Relaxed structures from a DFT study of anatase TiO2 with 2 Mg for Ti and 2 O vacancies in 8 formula units; lowest arrangement found, stress-free

They can include metastable forms, forms that only their symmetry keeps from distorting, and reference structures, such as a clean host or a free molecule. Many lattices were held, and may come from another functional. Learned potentials proposed many of the starting structures, and made any amorphous part.

A crystal, started in the anatase structure (MgTi3O7), relaxed in PBEsol with the lattice free:
{"group": "P2_1", "cell": {"a": 5.054, "b": 10.169, "c": 5.247, "beta": 95.96}, "sites": [["Mg", "2a", 0.1572, 0.2744, 0.6086], ["O", "2a", 0.0578, 0.0812, 0.7004], ["O", "2a", 0.1013, 0.9256, 0.2027], ["O", "2a", 0.1166, 0.8326, 0.6898], ["O", "2a", 0.3114, 0.6014, 0.9863], ["O", "2a", 0.3431, 0.3212, 0.9445], ["O", "2a", 0.3967, 0.4106, 0.3962], ["O", "2a", 0.3979, 0.1545, 0.4149], ["Ti", "2a", 0.1335, 0.4651, 0.1019], ["Ti", "2a", 0.2761, 0.9878, 0.4954], ["Ti", "2a", 0.4283, 0.7433, 0.8196]]}

A crystal, started in the anatase structure (MgTi3O7), relaxed in r2SCAN+rVV10 with the lattice free:
{"group": "P2_1", "cell": {"a": 5.042, "b": 10.171, "c": 5.233, "beta": 95.98}, "sites": [["Mg", "2a", 0.1573, 0.2742, 0.6093], ["O", "2a", 0.0589, 0.0818, 0.6996], ["O", "2a", 0.1051, 0.9248, 0.2005], ["O", "2a", 0.116, 0.8325, 0.6884], ["O", "2a", 0.3132, 0.6005, 0.9878], ["O", "2a", 0.3427, 0.3213, 0.9443], ["O", "2a", 0.3948, 0.411, 0.3989], ["O", "2a", 0.3991, 0.1556, 0.4159], ["Ti", "2a", 0.132, 0.4648, 0.1033], ["Ti", "2a", 0.2785, 0.9886, 0.4937], ["Ti", "2a", 0.4268, 0.7428, 0.8213]]}

A crystal, started in the anatase structure (MgTi3O7), relaxed in LDA with the lattice free:
{"group": "P2_1", "cell": {"a": 5.007, "b": 10.07, "c": 5.194, "beta": 95.68}, "sites": [["Mg", "2a", 0.1572, 0.2741, 0.6082], ["O", "2a", 0.0572, 0.0822, 0.6983], ["O", "2a", 0.1024, 0.9237, 0.2006], ["O", "2a", 0.1133, 0.8335, 0.6898], ["O", "2a", 0.31, 0.602, 0.9878], ["O", "2a", 0.345, 0.3224, 0.9413], ["O", "2a", 0.3974, 0.4096, 0.3954], ["O", "2a", 0.3987, 0.1545, 0.4131], ["Ti", "2a", 0.1325, 0.4637, 0.1029], ["Ti", "2a", 0.2766, 0.9878, 0.4934], ["Ti", "2a", 0.426, 0.7445, 0.8215]]}
